Relaxed structures from a DFT study of interstitial H in amorphous In-Ga-Zn oxide (In:Ga:Zn = 2:1:3)

They can include metastable forms and reference structures, such as a clean host or a free molecule. Learned potentials proposed many of the starting structures, and made any amorphous part.

A periodic cell (Ga12HIn24O90Zn36, charge +1), relaxed in r2SCAN:
163
Lattice="12.6329 0 0 0 12.6329 0 0 0 12.6329" pbc="T T T"
Ga 8.887 4.409 0.015
In 5.519 2.84 0.089
Zn 8.515 9.474 0.071
In 6.514 12.035 0.145
Zn 10.886 7.026 0.272
Zn 11.453 9.903 0.335
In 1.882 8.395 0.4
O 3.427 2.163 0.537
Ga 0.689 5.142 0.476
Zn 4.236 5.708 0.538
Zn 1.41 1.827 0.637
O 8.542 11.311 0.634
Zn 10.852 0.53 0.69
O 1.66 10.784 0.716
O 12.077 1.988 0.803
O 2.272 6.137 0.857
O 5.579 7.06 0.974
O 12.483 8.368 1.034
O 5.691 10.285 1.085
Zn 3.642 10.824 1.293
O 6.327 1.089 1.387
O 11.296 11.437 1.547
O 5.087 4.208 1.709
O 9.352 4 1.756
In 8.09 6.73 1.874
O 8.068 8.767 1.918
In 8.097 2.211 1.98
O 3.034 8.966 2.077
Zn 0.571 11.755 2.132
O 9.603 0.843 2.224
O 0.174 4.614 2.178
O 10.3 6.602 2.163
Ga 9.388 11.62 2.278
O 1.444 0.889 2.438
Zn 3.742 2.822 2.383
Zn 4.607 7.926 2.416
Ga 6.768 9.87 2.558
Zn 11.709 7.919 2.689
H 11.079 2.045 2.768
Zn 2.045 5.69 2.897
Zn 0.738 2.757 3.146
In 10.873 4.725 3.147
O 7.357 11.53 3.094
O 4.007 11.598 3.086
Zn 5.748 0.152 3.193
Ga 5.424 5.139 3.285
O 7.159 5.796 3.424
O 4.024 6.339 3.369
O 2.546 3.919 3.511
O 0.992 7.203 3.537
Zn 1.698 9.015 3.499
O 11.35 2.537 3.57
O 4.561 1.637 3.652
O 5.584 9.047 3.746
O 0.86 10.698 3.75
O 9.86 10.952 3.922
O 7.805 2.434 4.006
In 2.816 0.513 4.083
O 11.423 8.437 4.494
In 4.102 10.298 4.749
In 11.728 10.736 4.819
O 1.561 2.067 4.865
O 5.551 4.244 4.896
O 9.646 4.301 4.949
In 9.732 2.085 4.994
O 11.99 5.338 4.985
In 7.629 4.376 5.072
Ga 12.609 7.025 5.071
In 8.068 11.482 5.117
Zn 3.686 6.967 5.167
Zn 5.779 2.039 5.334
O 2.764 8.699 5.259
O 6.168 12.555 5.345
Ga 2.713 3.592 5.434
O 8.014 9.414 5.445
Zn 6.417 8.494 5.534
Zn 9.732 8.679 5.504
O 3.238 11.935 5.81
O 9.315 0.29 5.94
O 3.099 5.358 6.043
O 12.419 12.385 6.015
O 4.024 2.471 6.18
O 5.285 7.183 6.312
In 0.384 1.761 6.503
O 5.173 9.906 6.543
O 7.329 2.52 6.643
O 11.184 2.69 6.566
Zn 5.271 5.213 6.644
O 10.832 10.07 6.642
In 10.771 4.978 6.691
O 0.495 7.47 6.749
O 10.06 7.102 6.756
Zn 1.572 11.764 6.882
O 7.356 5.437 6.966
Ga 1.987 8.537 6.986
In 5.166 11.924 7.128
O 1.613 3.482 7.196
Zn 10.958 11.96 7.357
Zn 8.185 0.852 7.536
Zn 11.486 8.408 7.495
O 1.322 10.06 7.597
Zn 8.387 7.014 7.743
O 1.716 0.808 7.854
Zn 2.766 5.546 7.92
In 3.38 2.218 8.083
In 5.103 8.358 8.138
O 3.068 7.644 8.212
O 7.027 12.007 8.177
In 7.489 3.784 8.317
O 9.576 4.009 8.267
Zn 10.56 2.308 8.435
O 4.546 4.432 8.373
O 9.88 0.533 8.55
O 7.171 8.293 8.599
O 4.68 0.608 8.673
Zn 0.573 3.985 8.743
O 11.823 5.395 8.692
O 12.216 11.932 9.007
Zn 0.443 10.169 9.344
O 7.603 1.974 9.425
O 11.954 8.494 9.364
O 5.032 10.115 9.402
O 12.222 2.48 9.549
Zn 0.779 0.818 9.555
O 1.853 5.317 9.619
In 7.28 10.298 9.561
Ga 6.278 0.658 9.688
O 9.301 6.894 9.674
Zn 10.143 5.162 9.763
O 9.353 10.307 9.8
O 2.674 2.371 9.99
O 6.993 4.962 10.03
Ga 5.155 5.101 9.974
O 5.058 6.96 10.034
In 0.2 6.681 10.063
Zn 10.175 8.626 10.198
In 10.489 11.967 10.25
Zn 3.243 7.583 10.336
O 2.097 10.845 10.322
In 7.41 6.99 10.588
Ga 3.844 10.455 10.757
O 7.043 12.014 10.819
Zn 8.657 2.062 11.012
Zn 2.573 4.019 10.96
O 5.426 1.591 11.113
O 1.535 7.845 11.068
O 9.949 3.847 11.229
In 3.457 0.973 11.332
O 7.157 8.901 11.403
O 12.002 10.909 11.431
O 1.31 0.64 11.55
O 10.221 1.016 11.505
In 11.762 2.766 11.569
O 4.404 4.522 11.576
O 3.775 8.926 11.838
Ga 1.087 11.454 11.75
O 12.045 5.855 11.936
O 1.08 3.641 12.123
O 4.221 11.769 12.055
O 10.155 8.627 12.178
O 8.331 6.141 12.505
Zn 5.572 8.658 12.489
O 7.672 2.975 12.559

A periodic cell (Ga12HIn24O90Zn36, charge +1), relaxed in HSE06:
163
Lattice="12.6329 0 0 0 12.6329 0 0 0 12.6329" pbc="T T T"
Ga 8.883 4.408 0.024
In 5.521 2.835 0.089
Zn 8.511 9.45 0.083
In 6.529 12.028 0.158
Zn 10.927 7.047 0.28
Zn 11.467 9.914 0.328
In 1.879 8.383 0.399
O 3.438 2.167 0.537
Ga 0.688 5.122 0.486
Zn 4.226 5.694 0.531
Zn 1.414 1.813 0.619
Zn 10.854 0.534 0.662
O 1.654 10.788 0.709
O 8.529 11.288 0.652
O 12.086 1.98 0.767
O 2.257 6.12 0.875
O 5.527 7.067 0.966
O 12.491 8.38 1.046
O 5.689 10.293 1.08
Zn 3.633 10.819 1.288
O 6.339 1.086 1.378
O 11.292 11.448 1.539
O 5.092 4.199 1.709
O 9.348 4.002 1.761
In 8.133 6.72 1.889
O 8.043 8.745 1.924
In 8.099 2.215 1.984
O 3.013 8.959 2.066
Zn 0.573 11.747 2.136
O 9.597 0.85 2.18
O 0.154 4.585 2.18
O 10.315 6.586 2.163
Ga 9.409 11.631 2.264
O 1.448 0.892 2.436
Zn 3.744 2.832 2.392
Zn 4.591 7.929 2.423
Ga 6.762 9.871 2.551
Zn 11.717 7.901 2.701
H 11.015 2.008 2.8
Zn 2.049 5.688 2.906
O 7.342 11.526 3.097
O 3.993 11.593 3.089
Zn 5.741 0.148 3.189
Zn 0.715 2.733 3.152
In 10.868 4.705 3.151
Ga 5.436 5.146 3.273
O 7.173 5.787 3.407
O 4.036 6.338 3.381
O 2.538 3.916 3.523
Zn 1.695 9.005 3.503
O 11.312 2.514 3.58
O 0.981 7.194 3.55
O 4.56 1.632 3.654
O 5.571 9.066 3.742
O 0.822 10.674 3.745
O 9.864 10.977 3.913
O 7.821 2.446 4
In 2.822 0.521 4.074
O 11.413 8.432 4.5
In 4.096 10.31 4.753
In 11.714 10.73 4.821
O 1.564 2.055 4.86
O 5.567 4.257 4.887
In 9.713 2.101 5.03
O 9.64 4.301 4.959
O 11.959 5.349 4.992
In 7.63 4.38 5.066
Ga 12.595 7.025 5.079
In 8.073 11.492 5.094
Zn 3.708 6.968 5.18
Zn 5.777 2.046 5.343
O 2.777 8.705 5.256
Ga 2.707 3.599 5.441
O 8.017 9.438 5.447
O 6.179 12.56 5.356
Zn 6.407 8.533 5.528
Zn 9.727 8.682 5.531
O 3.237 11.946 5.792
O 9.296 0.296 5.928
O 3.095 5.364 6.047
O 12.414 12.382 6.003
O 4.025 2.494 6.188
O 5.303 7.198 6.326
In 0.381 1.754 6.481
O 5.158 9.921 6.546
O 7.347 2.526 6.641
O 11.193 2.69 6.567
Zn 5.284 5.219 6.642
O 10.847 10.062 6.643
In 10.756 4.985 6.693
O 0.508 7.479 6.741
O 10.055 7.102 6.773
Zn 1.572 11.764 6.862
O 7.366 5.424 6.963
Ga 1.998 8.541 6.979
In 5.192 11.926 7.123
O 1.602 3.465 7.175
Zn 10.973 11.954 7.357
Zn 8.187 0.834 7.543
Zn 11.5 8.393 7.503
O 1.334 10.061 7.587
O 1.699 0.809 7.84
Zn 8.379 7.005 7.763
Zn 2.797 5.56 7.93
In 3.362 2.191 8.066
In 5.117 8.368 8.143
O 3.085 7.663 8.21
O 7.026 12.001 8.2
In 7.505 3.779 8.311
O 9.583 4.011 8.267
Zn 10.577 2.308 8.434
O 4.551 4.461 8.374
O 9.894 0.532 8.538
O 4.694 0.613 8.643
O 7.171 8.309 8.602
Zn 0.567 3.993 8.716
O 11.819 5.405 8.696
O 12.216 11.928 9.011
Zn 0.45 10.169 9.33
O 7.601 1.973 9.424
O 11.96 8.482 9.378
O 5.037 10.105 9.414
Zn 0.779 0.821 9.55
O 12.229 2.487 9.555
O 1.842 5.31 9.602
In 7.278 10.3 9.58
Ga 6.273 0.66 9.69
O 9.289 6.899 9.693
Zn 10.14 5.166 9.764
O 9.345 10.319 9.824
O 2.697 2.358 9.975
O 7 4.969 10.009
Ga 5.165 5.107 9.974
O 5.072 6.962 10.042
In 0.209 6.67 10.072
Zn 10.176 8.635 10.209
In 10.493 11.971 10.238
Zn 3.258 7.608 10.333
O 2.094 10.822 10.322
In 7.407 6.986 10.597
Ga 3.845 10.467 10.757
O 7.01 12.009 10.832
Zn 2.571 4.011 10.937
Zn 8.647 2.068 11.02
O 5.425 1.607 11.105
O 1.549 7.804 11.086
O 9.955 3.855 11.245
In 3.469 0.987 11.342
O 7.157 8.886 11.407
O 12.003 10.939 11.435
O 1.338 0.631 11.534
O 10.216 1.014 11.478
In 11.762 2.775 11.56
O 4.406 4.518 11.565
Ga 1.096 11.453 11.741
O 3.766 8.941 11.833
O 12.06 5.857 11.943
O 4.21 11.781 12.044
O 1.08 3.642 12.11
O 10.164 8.63 12.19
O 8.3 6.127 12.525
Zn 5.561 8.655 12.485
O 7.668 2.978 12.57

A periodic cell (Ga12In24O90Zn36), relaxed in r2SCAN:
162
Lattice="12.6329 0 0 0 12.6329 0 0 0 12.6329" pbc="T T T"
Ga 8.924 4.423 0.058
Zn 8.534 9.461 0.078
In 6.442 12.001 0.085
Zn 10.996 7.075 0.397
In 1.815 8.428 0.407
Zn 11.454 9.906 0.443
O 3.462 2.125 0.47
Ga 0.714 5.085 0.53
Zn 4.252 5.716 0.467
Zn 1.497 1.767 0.552
O 8.481 11.309 0.642
O 1.628 10.785 0.657
Zn 10.819 0.608 0.847
O 2.272 6.134 0.833
O 12.14 1.978 0.889
O 5.524 7.096 0.903
O 5.641 10.262 1.059
O 12.464 8.376 1.217
O 6.253 1.073 1.28
Zn 3.588 10.83 1.277
O 5.155 4.221 1.635
O 11.223 11.478 1.619
O 9.404 3.871 1.761
In 7.93 2.246 1.862
O 8.059 8.763 1.937
In 8.182 6.722 1.955
O 2.967 8.983 2.085
Zn 0.562 11.671 2.132
O 0.204 4.461 2.213
O 10.348 6.466 2.23
O 9.446 0.885 2.336
Zn 3.794 2.802 2.29
Zn 4.596 8.002 2.337
Ga 9.284 11.62 2.293
O 1.465 0.795 2.378
Ga 6.73 9.867 2.529
Zn 0.378 2.446 2.812
Zn 2.22 5.704 2.831
Zn 11.78 7.689 2.928
O 3.975 11.634 3.046
Zn 5.729 0.145 3.14
O 7.293 11.525 3.096
In 10.931 4.567 3.242
Ga 5.382 5.117 3.27
O 7.174 5.699 3.388
O 4.121 6.454 3.357
O 2.956 4.063 3.471
Zn 1.606 8.947 3.529
O 4.598 1.646 3.607
O 1.02 7.074 3.584
O 5.548 9.093 3.743
O 0.849 10.673 3.759
O 7.572 2.424 3.892
O 11.507 2.396 4.032
O 9.766 11.122 3.974
In 2.825 0.598 4.053
In 9.569 1.797 4.416
O 11.275 8.607 4.444
O 1.586 2.247 4.693
In 4.029 10.353 4.713
In 11.648 10.658 4.765
O 9.624 4.084 4.939
O 5.51 4.383 4.968
O 11.965 5.29 5.039
In 7.614 4.296 5.067
Zn 3.754 7.013 5.154
O 2.759 8.729 5.226
In 7.995 11.487 5.165
Zn 5.721 2.04 5.318
Ga 2.716 3.692 5.317
Ga 0.731 6.381 5.29
O 6.103 12.548 5.346
Zn 6.352 8.57 5.543
Zn 9.686 8.646 5.474
O 7.982 9.43 5.52
O 2.458 5.641 5.712
O 3.176 12.009 5.777
O 9.184 0.425 5.89
In 0.03 1.767 5.91
O 12.277 12.359 5.923
O 3.976 2.554 6.104
O 5.263 7.218 6.344
O 5.088 9.922 6.532
O 7.184 2.59 6.654
In 10.64 4.982 6.66
Zn 5.48 5.325 6.713
O 0.539 7.491 6.723
O 10.787 10.069 6.68
O 10.018 7.069 6.757
Zn 1.468 11.89 6.828
O 11.61 3.069 7.027
O 7.47 5.472 6.953
Ga 1.987 8.618 6.954
In 5.117 11.921 7.129
O 1.881 3.807 7.335
Zn 11.503 8.351 7.363
Zn 10.977 11.876 7.421
Zn 8.177 0.939 7.503
O 1.328 10.157 7.537
O 1.444 1.035 7.599
Zn 8.395 7.086 7.791
Zn 2.682 5.546 7.888
In 3.228 2.203 7.956
O 7.006 12.059 8.15
O 3.054 7.693 8.164
In 5.069 8.393 8.195
In 7.473 3.818 8.339
O 9.545 4.009 8.32
O 4.533 4.648 8.271
Zn 0.31 3.801 8.403
O 9.889 0.514 8.532
Zn 10.544 2.297 8.482
O 4.607 0.638 8.624
O 7.155 8.346 8.594
O 11.874 5.4 8.805
O 12.224 11.903 9.048
O 11.927 8.484 9.274
Zn 0.452 10.111 9.297
Zn 0.718 0.88 9.423
O 7.625 1.98 9.402
O 5.028 10.179 9.391
Ga 6.263 0.674 9.62
In 7.295 10.325 9.553
O 12.171 2.462 9.664
O 9.289 6.913 9.718
Zn 10.166 5.183 9.784
O 2.119 5.68 9.82
O 2.635 2.368 9.912
Ga 5.085 5.214 9.93
O 9.356 10.332 9.867
O 6.926 4.999 10.017
In 0.206 6.698 10.113
O 5.05 7.059 10.078
Zn 10.22 8.649 10.22
Zn 3.078 7.489 10.314
O 2.08 10.901 10.255
In 10.495 11.999 10.309
In 7.412 6.99 10.648
Ga 3.795 10.432 10.73
Zn 2.477 4.047 10.82
O 7.036 12.048 10.783
O 5.4 1.617 11.008
Zn 8.671 2.085 11.002
O 1.369 8.095 11.061
In 3.448 0.952 11.209
O 9.968 3.866 11.265
O 7.166 8.927 11.405
O 1.302 0.646 11.496
O 4.366 4.525 11.506
O 11.942 10.935 11.518
O 10.202 1.038 11.61
In 11.771 2.781 11.645
Ga 1.045 11.465 11.688
O 3.713 8.908 11.795
O 12.09 5.862 12.025
O 4.203 11.768 12.008
O 1.108 3.614 12.13
O 10.189 8.614 12.22
Zn 5.521 8.656 12.394
O 7.64 3.033 12.495
In 5.479 2.899 12.581
O 8.314 6.133 12.569

A periodic cell (Ga12In24O90Zn36), relaxed in HSE06:
162
Lattice="12.6329 0 0 0 12.6329 0 0 0 12.6329" pbc="T T T"
Ga 8.923 4.422 0.067
Zn 8.524 9.455 0.08
In 6.439 12.005 0.086
Zn 11.027 7.098 0.399
In 1.81 8.428 0.407
Zn 11.46 9.919 0.438
Zn 1.498 1.763 0.536
O 3.469 2.144 0.474
Ga 0.704 5.073 0.537
Zn 4.24 5.707 0.466
O 1.621 10.792 0.658
O 8.461 11.301 0.656
Zn 10.812 0.601 0.817
O 2.259 6.114 0.848
O 12.142 1.959 0.852
O 5.48 7.103 0.905
O 5.638 10.273 1.05
O 12.471 8.389 1.224
O 6.264 1.071 1.277
Zn 3.583 10.822 1.274
O 5.156 4.219 1.647
O 11.211 11.485 1.617
O 9.403 3.868 1.762
In 7.933 2.246 1.857
O 8.036 8.754 1.935
In 8.226 6.732 1.961
O 2.948 8.973 2.076
Zn 0.557 11.674 2.137
O 0.155 4.436 2.195
O 10.359 6.462 2.225
O 9.441 0.89 2.316
Zn 3.799 2.826 2.314
Ga 9.288 11.628 2.286
O 1.46 0.81 2.38
Zn 4.579 8.002 2.353
Ga 6.721 9.874 2.519
Zn 0.359 2.439 2.812
Zn 2.239 5.715 2.839
Zn 11.785 7.682 2.939
Zn 5.718 0.147 3.138
O 7.282 11.523 3.1
O 3.963 11.628 3.051
In 10.921 4.566 3.24
Ga 5.439 5.147 3.252
O 7.218 5.706 3.377
O 4.137 6.438 3.371
O 2.873 4.04 3.479
Zn 1.607 8.953 3.536
O 4.583 1.64 3.617
O 1.021 7.073 3.598
O 5.538 9.111 3.737
O 0.814 10.666 3.76
O 7.594 2.427 3.877
In 2.818 0.594 4.042
O 11.499 2.378 4.044
O 9.765 11.152 3.969
In 9.567 1.782 4.393
O 11.234 8.624 4.42
O 1.591 2.204 4.738
In 4.031 10.366 4.722
In 11.626 10.652 4.765
O 9.627 4.088 4.928
O 5.537 4.394 4.94
O 11.952 5.303 5.036
In 7.624 4.276 5.066
In 7.992 11.493 5.146
Zn 3.755 7.01 5.166
O 2.772 8.738 5.224
Zn 5.707 2.044 5.332
Ga 2.697 3.679 5.329
Ga 0.733 6.371 5.296
O 6.107 12.55 5.356
Zn 6.343 8.602 5.54
Zn 9.68 8.644 5.503
O 7.98 9.453 5.519
O 2.454 5.637 5.72
O 3.174 12.016 5.76
O 9.159 0.434 5.865
In 0.014 1.75 5.911
O 12.267 12.353 5.922
O 3.986 2.595 6.129
O 5.272 7.231 6.345
O 5.077 9.938 6.536
In 10.629 4.972 6.64
O 7.19 2.604 6.651
Zn 5.502 5.333 6.695
O 0.553 7.499 6.711
O 10.801 10.051 6.681
O 10.021 7.056 6.771
Zn 1.47 11.884 6.806
O 7.485 5.458 6.945
O 11.618 3.073 7.016
Ga 1.999 8.62 6.951
In 5.141 11.922 7.13
O 1.884 3.795 7.338
Zn 11.516 8.328 7.376
Zn 10.989 11.857 7.424
Zn 8.177 0.928 7.498
O 1.336 10.155 7.529
O 1.436 1.018 7.61
Zn 8.393 7.07 7.809
In 3.207 2.173 7.946
Zn 2.703 5.527 7.896
O 3.07 7.714 8.164
In 5.079 8.395 8.2
O 7.007 12.056 8.164
In 7.489 3.815 8.332
O 9.555 4.012 8.31
O 4.553 4.691 8.264
Zn 0.304 3.803 8.397
O 9.898 0.514 8.514
Zn 10.56 2.296 8.476
O 4.622 0.641 8.602
O 7.155 8.362 8.582
O 11.887 5.4 8.832
O 12.211 11.889 9.056
O 11.934 8.471 9.292
Zn 0.458 10.107 9.284
Zn 0.711 0.863 9.427
O 7.62 1.983 9.399
O 5.03 10.169 9.398
Ga 6.263 0.671 9.62
In 7.291 10.32 9.561
O 12.176 2.453 9.668
O 9.279 6.913 9.731
Zn 10.17 5.184 9.779
O 2.126 5.68 9.818
O 2.68 2.371 9.91
Ga 5.1 5.225 9.926
O 9.346 10.342 9.88
O 6.938 5.009 9.995
In 0.22 6.688 10.128
O 5.066 7.064 10.088
Zn 10.219 8.657 10.226
Zn 3.085 7.494 10.307
O 2.071 10.877 10.261
In 10.489 12.001 10.299
In 7.418 6.981 10.662
Ga 3.793 10.439 10.727
Zn 2.488 4.044 10.821
O 7.01 12.034 10.787
O 5.414 1.609 11.023
Zn 8.655 2.096 11.008
O 1.376 8.066 11.082
In 3.464 0.971 11.225
O 9.971 3.87 11.278
O 7.164 8.906 11.405
O 1.334 0.638 11.48
O 4.388 4.526 11.501
O 11.938 10.976 11.532
O 10.186 1.033 11.585
In 11.766 2.782 11.636
Ga 1.051 11.465 11.685
O 3.706 8.921 11.791
O 12.098 5.87 12.031
O 4.192 11.777 11.996
O 1.096 3.618 12.118
O 10.19 8.624 12.228
Zn 5.511 8.65 12.39
O 7.633 3.041 12.507
In 5.476 2.902 12.583
O 8.297 6.124 12.586

A periodic cell (Ga12HIn24O90Zn36, charge +1), relaxed in r2SCAN:
163
Lattice="12.6329 0 0 0 12.6329 0 0 0 12.6329" pbc="T T T"
In 5.5 2.861 0.047
Zn 8.53 9.47 0.063
In 6.492 12.035 0.16
Ga 0.664 5.133 0.44
Zn 10.998 7.087 0.356
In 1.843 8.423 0.41
Zn 11.464 9.893 0.404
O 3.414 2.187 0.511
Zn 4.22 5.719 0.468
Zn 1.401 1.834 0.599
O 8.514 11.309 0.633
Zn 10.863 0.538 0.675
O 1.637 10.789 0.69
O 12.074 2.007 0.783
O 2.25 6.131 0.806
O 5.489 7.083 0.944
O 5.652 10.286 1.08
O 12.487 8.355 1.167
Zn 3.606 10.821 1.288
O 6.291 1.118 1.367
O 11.282 11.46 1.563
O 9.314 4.04 1.744
O 5.074 4.221 1.681
In 8.189 6.731 1.89
O 8.039 8.764 1.903
In 8.058 2.249 1.959
O 0.154 4.589 2.142
O 2.955 8.973 2.119
Zn 0.564 11.734 2.136
O 9.568 0.888 2.154
O 10.35 6.58 2.204
Ga 9.36 11.665 2.261
O 1.426 0.892 2.397
Zn 3.745 2.818 2.364
Zn 4.553 7.957 2.386
Ga 6.741 9.867 2.55
H 10.972 1.993 2.775
Zn 2.116 5.687 2.781
Zn 11.801 7.787 2.907
Zn 0.681 2.729 3.075
In 10.885 4.695 3.147
O 7.295 11.541 3.082
O 3.988 11.617 3.063
Zn 5.718 0.171 3.196
Ga 5.435 5.178 3.238
O 7.169 5.813 3.393
O 4.022 6.353 3.357
O 2.527 3.916 3.463
O 11.294 2.502 3.551
O 1.028 7.092 3.63
Zn 1.596 8.981 3.567
O 4.527 1.652 3.673
O 5.545 9.051 3.737
O 0.909 10.751 3.781
O 9.816 11.119 3.933
In 2.765 0.503 4.043
O 7.774 2.476 3.99
O 11.37 8.659 4.469
In 4.051 10.31 4.718
O 1.506 2.07 4.826
In 11.692 10.739 4.792
O 9.645 4.344 4.921
O 5.516 4.367 4.909
In 9.694 2.103 5.003
In 7.622 4.404 5.035
O 12.093 5.126 5.047
Zn 3.73 6.972 5.147
In 8.038 11.509 5.107
Zn 5.725 2.082 5.34
Ga 0.741 6.352 5.307
O 2.761 8.699 5.26
O 6.143 12.596 5.349
Ga 2.591 3.612 5.374
Zn 9.721 8.695 5.428
O 7.991 9.431 5.427
Zn 6.385 8.53 5.527
O 2.473 5.576 5.83
O 3.219 11.964 5.79
O 9.239 0.339 5.967
O 12.369 12.4 6
O 3.984 2.656 6.163
O 5.25 7.188 6.32
In 0.315 1.771 6.462
O 5.135 9.909 6.525
O 7.27 2.577 6.629
O 11.122 2.684 6.566
In 10.735 5.024 6.679
Zn 5.438 5.273 6.695
O 10.034 7.108 6.718
O 10.781 10.107 6.668
O 0.539 7.426 6.767
Zn 1.523 11.78 6.816
O 7.422 5.474 6.949
Ga 1.977 8.572 6.978
In 5.149 11.924 7.112
O 1.572 3.498 7.163
Zn 11.512 8.401 7.342
Zn 10.926 11.948 7.368
Zn 8.157 0.864 7.554
O 1.282 10.086 7.557
Zn 8.41 7.095 7.749
O 1.664 0.822 7.806
Zn 2.707 5.627 7.846
In 3.305 2.209 8.02
O 3.061 7.678 8.205
In 5.085 8.399 8.154
O 6.993 12.021 8.191
In 7.516 3.805 8.313
O 9.58 4.019 8.275
O 4.439 4.635 8.268
Zn 10.536 2.301 8.433
O 9.86 0.526 8.568
O 4.659 0.654 8.61
O 7.149 8.323 8.595
Zn 0.542 4.003 8.725
O 11.802 5.414 8.673
O 12.2 11.936 9.025
O 11.928 8.503 9.277
Zn 0.412 10.167 9.308
O 7.591 1.983 9.403
O 5.01 10.157 9.402
Zn 0.751 0.826 9.526
O 12.206 2.491 9.526
O 1.818 5.353 9.576
In 7.263 10.326 9.586
Ga 6.242 0.682 9.667
O 9.283 6.915 9.681
Zn 10.14 5.188 9.762
O 2.645 2.392 9.939
Ga 5.091 5.179 9.915
O 9.324 10.307 9.865
O 6.923 4.999 9.964
In 0.174 6.718 10.027
O 5.027 7.03 10.053
Zn 10.198 8.636 10.201
Zn 3.199 7.633 10.341
O 2.068 10.855 10.293
In 10.476 11.963 10.265
In 7.397 7.006 10.598
Ga 3.814 10.488 10.756
O 7.008 12.06 10.828
Zn 2.535 4.046 10.9
O 5.377 1.658 11.042
Zn 8.636 2.049 11.003
O 1.487 7.885 11.069
O 9.932 3.864 11.216
In 3.429 1.002 11.302
O 7.143 8.921 11.406
O 1.293 0.648 11.521
O 10.211 1.029 11.497
In 11.738 2.771 11.546
O 4.368 4.544 11.509
O 11.969 10.901 11.466
Ga 1.057 11.46 11.722
O 3.736 8.966 11.844
O 12.036 5.884 11.918
O 4.198 11.807 12.041
O 1.062 3.645 12.075
O 10.181 8.621 12.197
O 7.65 2.989 12.525
O 8.252 6.14 12.505
Zn 5.545 8.67 12.467
Ga 8.865 4.427 12.627

A periodic cell (Ga12HIn24O90Zn36, charge +1), relaxed in HSE06:
163
Lattice="12.6329 0 0 0 12.6329 0 0 0 12.6329" pbc="T T T"
In 5.502 2.856 0.049
Ga 8.862 4.426 -0.001
Zn 8.525 9.451 0.077
In 6.506 12.033 0.171
Zn 11.023 7.099 0.365
In 1.84 8.411 0.412
Zn 11.479 9.899 0.403
O 3.426 2.192 0.506
Ga 0.664 5.113 0.453
Zn 4.211 5.704 0.465
Zn 10.869 0.537 0.643
Zn 1.409 1.821 0.575
O 12.089 1.993 0.743
O 1.631 10.788 0.685
O 8.5 11.289 0.656
O 2.239 6.111 0.828
O 5.451 7.088 0.94
O 5.652 10.297 1.074
O 12.496 8.36 1.18
Zn 3.6 10.815 1.282
O 6.305 1.118 1.358
O 11.279 11.468 1.56
O 9.315 4.029 1.741
O 5.077 4.213 1.683
In 8.211 6.725 1.899
O 8.012 8.743 1.912
In 8.065 2.249 1.957
O 9.57 0.895 2.109
O 0.133 4.555 2.144
O 2.94 8.962 2.108
Zn 0.568 11.729 2.141
O 10.354 6.557 2.205
Ga 9.385 11.678 2.249
O 1.433 0.896 2.391
Zn 3.742 2.83 2.369
Zn 4.543 7.958 2.397
Ga 6.736 9.875 2.544
H 10.909 1.961 2.797
Zn 2.126 5.688 2.798
Zn 11.797 7.762 2.92
Zn 0.653 2.703 3.074
In 10.875 4.671 3.147
O 7.275 11.543 3.088
O 3.972 11.615 3.065
Zn 5.707 0.171 3.193
Ga 5.445 5.178 3.232
O 7.183 5.793 3.374
O 4.037 6.351 3.371
O 2.523 3.917 3.48
O 11.255 2.479 3.554
O 1.023 7.085 3.647
Zn 1.595 8.977 3.566
O 4.523 1.651 3.671
O 5.533 9.075 3.734
O 0.877 10.735 3.781
O 9.815 11.159 3.93
In 2.771 0.513 4.032
O 7.802 2.484 3.979
O 11.329 8.676 4.445
In 4.044 10.325 4.723
O 1.502 2.057 4.816
In 11.673 10.731 4.787
O 9.643 4.348 4.927
O 5.535 4.374 4.904
In 9.68 2.116 5.032
In 7.625 4.398 5.029
O 12.073 5.146 5.06
In 8.037 11.528 5.086
Zn 3.734 6.974 5.159
Ga 0.742 6.345 5.321
O 2.771 8.709 5.256
Zn 5.714 2.093 5.354
Ga 2.577 3.609 5.382
O 7.988 9.466 5.435
O 6.143 12.608 5.36
Zn 6.373 8.575 5.523
Zn 9.711 8.704 5.457
O 2.469 5.579 5.842
O 3.214 11.977 5.77
O 9.211 0.352 5.959
O 12.362 12.393 5.988
O 3.975 2.671 6.175
O 5.26 7.209 6.325
In 0.308 1.757 6.438
O 5.114 9.929 6.531
O 7.28 2.598 6.621
O 11.128 2.679 6.561
In 10.721 5.035 6.678
Zn 5.463 5.293 6.691
O 10.031 7.11 6.735
O 10.802 10.095 6.669
O 0.554 7.442 6.759
Zn 1.519 11.777 6.793
O 7.439 5.468 6.944
Ga 1.991 8.579 6.974
O 1.552 3.474 7.137
In 5.17 11.93 7.108
Zn 11.522 8.385 7.358
Zn 10.946 11.933 7.371
Zn 8.162 0.846 7.569
O 1.306 10.089 7.557
O 1.642 0.817 7.795
Zn 8.405 7.086 7.769
Zn 2.737 5.652 7.857
In 3.281 2.173 8.002
O 3.079 7.699 8.206
In 5.097 8.411 8.158
O 6.988 12.016 8.213
In 7.53 3.802 8.305
O 9.587 4.02 8.268
O 4.457 4.674 8.264
Zn 10.554 2.3 8.428
O 9.879 0.521 8.556
O 4.667 0.654 8.589
O 7.148 8.34 8.596
Zn 0.535 4.009 8.696
O 11.798 5.424 8.676
O 12.2 11.925 9.032
O 11.938 8.487 9.3
Zn 0.423 10.161 9.296
O 7.592 1.979 9.394
O 5.016 10.144 9.418
Zn 0.746 0.824 9.523
O 12.212 2.497 9.532
O 1.807 5.343 9.556
In 7.262 10.325 9.603
Ga 6.238 0.68 9.668
O 9.271 6.918 9.698
Zn 10.137 5.191 9.758
O 2.674 2.384 9.923
O 6.932 5.006 9.943
Ga 5.104 5.186 9.914
O 9.318 10.32 9.883
In 0.185 6.703 10.041
O 5.046 7.032 10.062
Zn 10.198 8.645 10.214
Zn 3.219 7.657 10.344
O 2.065 10.824 10.3
In 10.48 11.964 10.255
In 7.396 7.001 10.607
Ga 3.816 10.498 10.758
O 6.98 12.053 10.839
Zn 2.535 4.039 10.879
O 5.384 1.667 11.04
Zn 8.628 2.058 11.006
O 1.507 7.834 11.093
O 9.937 3.872 11.227
In 3.445 1.016 11.304
O 7.145 8.905 11.41
O 1.326 0.636 11.501
O 10.208 1.03 11.469
In 11.737 2.781 11.537
O 4.371 4.544 11.497
O 11.967 10.935 11.48
Ga 1.066 11.457 11.716
O 3.731 8.98 11.845
O 12.049 5.886 11.93
O 4.187 11.82 12.029
O 1.061 3.648 12.063
O 10.188 8.625 12.211
O 7.645 2.994 12.531
O 8.238 6.131 12.523
Zn 5.539 8.669 12.466
